Relaxed structures from a DFT study of these cases:
- an inhibitor layer of ethanethiol (bound by EtSH → C2H5S* + ½ H2) on bare Mo(110)
- a full inhibitor layer of ethanethiol (bound by EtSH → C2H5S* + ½ H2) on bare Mo(110)

They can include metastable forms and reference structures, such as a clean host or a free molecule. Learned potentials proposed many of the starting structures, and made any amorphous part.

A slab (C16H40Mo88S8), relaxed in r2SCAN+rVV10 with the first 44 atoms held:
152
Lattice="12.9631 0 0 -6.1003 11.8623 0 0 0 25" pbc="T T F"
Mo 6.482 0 6
Mo 9.15 0.539 6
Mo 11.819 1.078 6
Mo 1.525 1.618 6
Mo 4.194 2.157 6
Mo 6.863 2.696 6
Mo 9.532 3.235 6
Mo -0.762 3.774 6
Mo 1.906 4.314 6
Mo 4.575 4.853 6
Mo 7.244 5.392 6
Mo -3.05 5.931 6
Mo -0.381 6.47 6
Mo 2.288 7.01 6
Mo 4.957 7.549 6
Mo 7.625 8.088 6
Mo -2.669 8.627 6
Mo 0 9.166 6
Mo 2.669 9.706 6
Mo 5.338 10.245 6
Mo -4.957 10.784 6
Mo -2.288 11.323 6
Mo 0 0 8.223
Mo 2.669 0.539 8.223
Mo 5.338 1.078 8.223
Mo 8.007 1.618 8.223
Mo 10.676 2.157 8.223
Mo 0.381 2.696 8.223
Mo 3.05 3.235 8.223
Mo 5.719 3.774 8.223
Mo 8.388 4.314 8.223
Mo -1.906 4.853 8.223
Mo 0.763 5.392 8.223
Mo 3.431 5.931 8.223
Mo 6.1 6.47 8.223
Mo 8.769 7.01 8.223
Mo -1.525 7.549 8.223
Mo 1.144 8.088 8.223
Mo 3.813 8.627 8.223
Mo 6.482 9.166 8.223
Mo -3.813 9.706 8.223
Mo -1.144 10.245 8.223
Mo 1.525 10.784 8.223
Mo 4.194 11.323 8.223
Mo 9.133 0.552 10.424
Mo 11.833 1.061 10.447
Mo 6.873 2.684 10.426
Mo 9.523 3.238 10.447
Mo -0.782 3.788 10.428
Mo 7.223 5.409 10.444
Mo -0.362 6.447 10.44
Mo 2.293 7.039 10.448
Mo 7.635 8.068 10.443
Mo -0.021 9.173 10.427
Mo -2.273 11.307 10.42
Mo 6.482 0.003 10.457
Mo 1.522 1.616 10.459
Mo 4.18 2.155 10.462
Mo 1.924 4.328 10.506
Mo 4.575 4.84 10.453
Mo -3.04 5.923 10.462
Mo 4.923 7.546 10.504
Mo -2.67 8.609 10.458
Mo 2.681 9.696 10.452
Mo 5.349 10.247 10.463
Mo -4.963 10.787 10.457
Mo 2.703 0.508 12.568
Mo 5.325 1.043 12.613
Mo 7.989 1.605 12.629
Mo 10.649 2.133 12.591
Mo 0.35 2.735 12.577
Mo 5.726 3.771 12.559
Mo 8.367 4.27 12.589
Mo -1.889 4.875 12.631
Mo 0.702 5.365 12.608
Mo -1.551 7.505 12.643
Mo 1.145 8.102 12.565
Mo 6.524 9.174 12.582
Mo -3.812 9.685 12.603
Mo -1.145 10.232 12.602
Mo 1.501 10.773 12.605
Mo 4.187 11.366 12.568
Mo 6.166 6.463 12.689
Mo 8.734 7.01 12.669
Mo 0.021 0.014 12.794
Mo 2.987 3.163 12.782
Mo 3.453 5.933 12.754
Mo 3.875 8.687 12.752
S 1.459 1.536 14.342
S 9.823 3.568 14.394
S 4.326 4.401 14.383
S 2.501 7.444 14.388
S -2.245 8.965 14.443
S 5.479 10.475 14.362
S 6.89 0.329 14.465
S 7.517 6.427 14.756
H 7.974 8.631 15.659
H 8.827 0.563 15.846
H 0.171 6.377 15.794
H 6.269 8.184 15.811
H -0.284 9.113 15.782
H -0.634 3.652 15.891
H 1.411 5.128 15.855
C 7.29 7.829 15.948
C 7.786 0.843 16.026
H -2.598 5.263 16
C -1.316 9.396 16.003
H 3.601 0.612 16.083
H 7.724 1.93 16.074
C 10.254 4.182 16.105
H -1.365 10.481 16.1
C 1.626 1.454 16.197
H 6.515 3.726 16.207
C 4.54 4.539 16.213
C 2.157 7.129 16.181
H 3.3 10.155 16.226
C 5.365 10.759 16.2
H -3.782 11.275 16.2
C 1.085 6.069 16.311
H 5.22 11.838 16.287
H 5.247 2.506 16.38
H 4.896 5.558 16.377
H 1.924 2.456 16.513
C 2.641 0.394 16.559
H 0.627 1.241 16.581
C -1.454 3.496 16.597
H 3.1 6.84 16.645
H 1.841 8.092 16.589
H 6.335 10.485 16.621
H 11.35 2.419 16.687
C 5.551 3.513 16.673
H 9.382 3.975 16.731
H 3.555 4.415 16.668
H 4.42 8.901 16.757
C 4.217 9.973 16.793
H -1.862 7.591 17.055
C 7.198 0.173 17.249
C -1.885 8.673 17.203
H 1.142 10.947 17.16
H 6.152 0.454 17.389
H 0.849 5.884 17.363
C 7.536 7.341 17.363
H -2.922 8.966 17.383
H 8.55 6.951 17.473
H 2.786 0.344 17.643
H -1.157 3.884 17.576
H 6.844 6.537 17.629
H 5.666 3.545 17.761
H 4.046 10.257 17.835
H 7.749 0.464 18.148
H 7.404 8.154 18.086
H -1.306 8.907 18.102
